Relaxed structures: Ge/Si0.1875Ge0.6875Sn0.125 on Ge(110)

Each layer is strained to the substrate's lattice, and an alloy is one quasirandom cell.

Bulk Si0.1875Ge0.6875Sn0.125, strained in its (110) plane (22 Ge, 6 Si and 4 Sn atoms), relaxed in r2SCAN+rVV10:
32
Lattice="7.9903 0 0 0 11.3 0 0 0 8.1336" pbc="T T T"
Ge 1.91 9.871 0.923
Sn 4.025 0.021 1.001
Ge 7.948 0 0.999
Si 1.884 4.198 1.021
Ge 6.098 4.165 1.004
Sn 4.005 5.631 1.034
Si 7.972 5.592 1.007
Ge 6.067 9.74 1.024
Ge 7.963 1.41 3.046
Ge 1.958 2.858 3.048
Ge 7.866 6.92 3.024
Sn 1.993 8.374 2.995
Ge 4.015 1.518 3.115
Ge 6.026 2.886 3.085
Si 4.139 7.046 3.142
Si 6.016 8.437 3.076
Ge 4.115 0.108 5.098
Ge 7.882 0.096 5.09
Si 6.012 4.243 5.094
Ge 1.983 4.271 5.079
Ge 4.05 5.646 5.082
Ge 7.944 5.626 5.098
Ge 6.02 9.85 5.085
Sn 1.992 9.981 5.159
Ge 4.037 7.119 7.049
Ge 7.947 1.433 7.112
Ge 4.03 1.543 7.051
Ge 1.962 2.866 7.118
Ge 6.023 2.897 7.078
Ge 7.941 6.994 7.145
Si 6.025 8.466 7.101
Ge 1.958 8.392 7.157

A superlattice of the two layers (108 Ge, 12 Si and 8 Sn atoms), relaxed in r2SCAN:
128
Lattice="7.9903 0 0 0 11.3 0 0 0 32.2478" pbc="T T T"
Ge 0 0.003 0.948
Ge 2.003 4.253 0.94
Ge 5.998 9.871 0.915
Ge 5.998 4.261 1.013
Ge 4.01 5.661 0.995
Ge 7.986 5.664 0.978
Ge 2.002 9.885 1.023
Ge 4.005 11.298 0.966
Ge 1.999 2.833 2.947
Ge 0.005 1.407 2.96
Ge 3.995 1.409 2.967
Ge 5.996 2.815 2.978
Ge 0.009 7.08 2.976
Ge 3.991 7.083 2.981
Ge 1.999 8.5 3.022
Ge 5.996 8.488 2.95
Ge 0.001 0.013 4.973
Ge 3.994 0.013 4.975
Ge 1.997 4.241 4.96
Ge 5.993 4.242 4.968
Ge -0.001 5.657 4.969
Ge 3.996 5.657 4.968
Ge 1.997 9.903 5.006
Ge 5.993 9.899 4.96
Ge 3.995 1.43 6.967
Ge 7.985 1.426 6.972
Ge 1.994 2.839 6.974
Ge 5.992 2.841 6.973
Ge 3.993 7.069 6.966
Ge 7.987 7.065 6.975
Ge 1.993 8.479 6.981
Ge 5.992 8.484 6.967
Ge 3.992 0.011 8.957
Ge 7.984 0.014 8.973
Ge 1.994 4.247 8.985
Ge 5.988 4.247 8.974
Ge 3.993 5.659 8.963
Ge 7.983 5.661 8.983
Ge 1.993 9.901 8.962
Ge 5.987 9.895 8.977
Ge 1.998 8.484 10.943
Ge 3.992 1.407 10.96
Ge 7.98 1.434 10.971
Ge 1.999 2.831 10.992
Ge 5.979 2.837 10.973
Ge 3.989 7.064 10.96
Ge 7.984 7.087 10.978
Ge 5.98 8.491 10.993
Ge 1.978 9.892 12.925
Ge 0 0.007 12.957
Ge 3.981 0.006 12.965
Ge 1.979 4.243 13.003
Ge 5.996 4.262 12.965
Ge 3.983 5.661 12.964
Ge 7.988 5.661 12.967
Ge 5.999 9.899 13.011
Ge 3.985 1.5 14.897
Ge 6.023 2.815 14.933
Ge 3.981 7.135 14.91
Ge 1.946 8.476 14.899
Ge 7.979 1.371 14.982
Ge 1.947 2.854 15.037
Ge 0.003 6.984 15.024
Ge 6.03 8.454 15.007
Ge 1.909 9.876 16.87
Sn 4.021 0.024 17.014
Ge 6.097 4.14 16.971
Sn 3.997 5.62 17.017
Si 7.979 5.577 17.011
Ge 7.951 11.298 17.031
Si 1.882 4.182 17.06
Ge 6.066 9.755 17.091
Sn 1.996 8.349 18.936
Ge 7.859 6.904 19.025
Ge 7.961 1.413 19.064
Ge 4.018 1.521 19.126
Ge 1.959 2.85 19.078
Ge 6.026 2.896 19.082
Si 4.145 7.025 19.135
Si 6.014 8.425 19.104
Ge 4.115 0.093 21.099
Ge 7.881 0.082 21.094
Si 6.013 4.238 21.097
Ge 1.985 4.267 21.092
Ge 4.051 5.639 21.086
Ge 7.946 5.62 21.103
Ge 6.02 9.836 21.101
Sn 1.991 9.957 21.118
Ge 7.951 1.42 23.115
Ge 4.029 1.525 23.057
Ge 1.965 2.854 23.117
Ge 6.023 2.883 23.076
Ge 7.944 6.991 23.143
Ge 4.04 7.11 23.055
Ge 1.962 8.389 23.146
Si 6.026 8.456 23.106
Sn 4.027 0.011 25.149
Si 1.884 4.188 25.14
Ge 6.1 4.158 25.135
Si 7.976 5.583 25.129
Ge 6.071 9.732 25.15
Ge 1.913 9.857 25.063
Ge 7.953 11.288 25.132
Sn 4.002 5.624 25.177
Ge 7.868 6.898 27.146
Ge 7.971 1.39 27.178
Ge 1.955 2.854 27.158
Ge 6.038 2.875 27.214
Sn 1.987 8.372 27.155
Si 6.023 8.423 27.184
Ge 4.015 1.523 27.257
Si 4.14 7.047 27.283
Ge 4.125 0.099 29.23
Ge 7.878 0.09 29.233
Si 6.008 4.22 29.228
Ge 2 4.267 29.176
Ge 4.062 5.636 29.216
Ge 7.945 5.617 29.229
Ge 6.011 9.838 29.171
Sn 2.001 9.974 29.34
Ge 4.04 1.451 31.247
Ge 7.959 1.476 31.23
Ge 2.014 2.836 31.177
Ge 5.99 2.905 31.239
Ge 4.056 7.048 31.236
Ge 7.943 7.071 31.219
Si 5.992 8.488 31.187
Ge 2.011 8.387 31.357
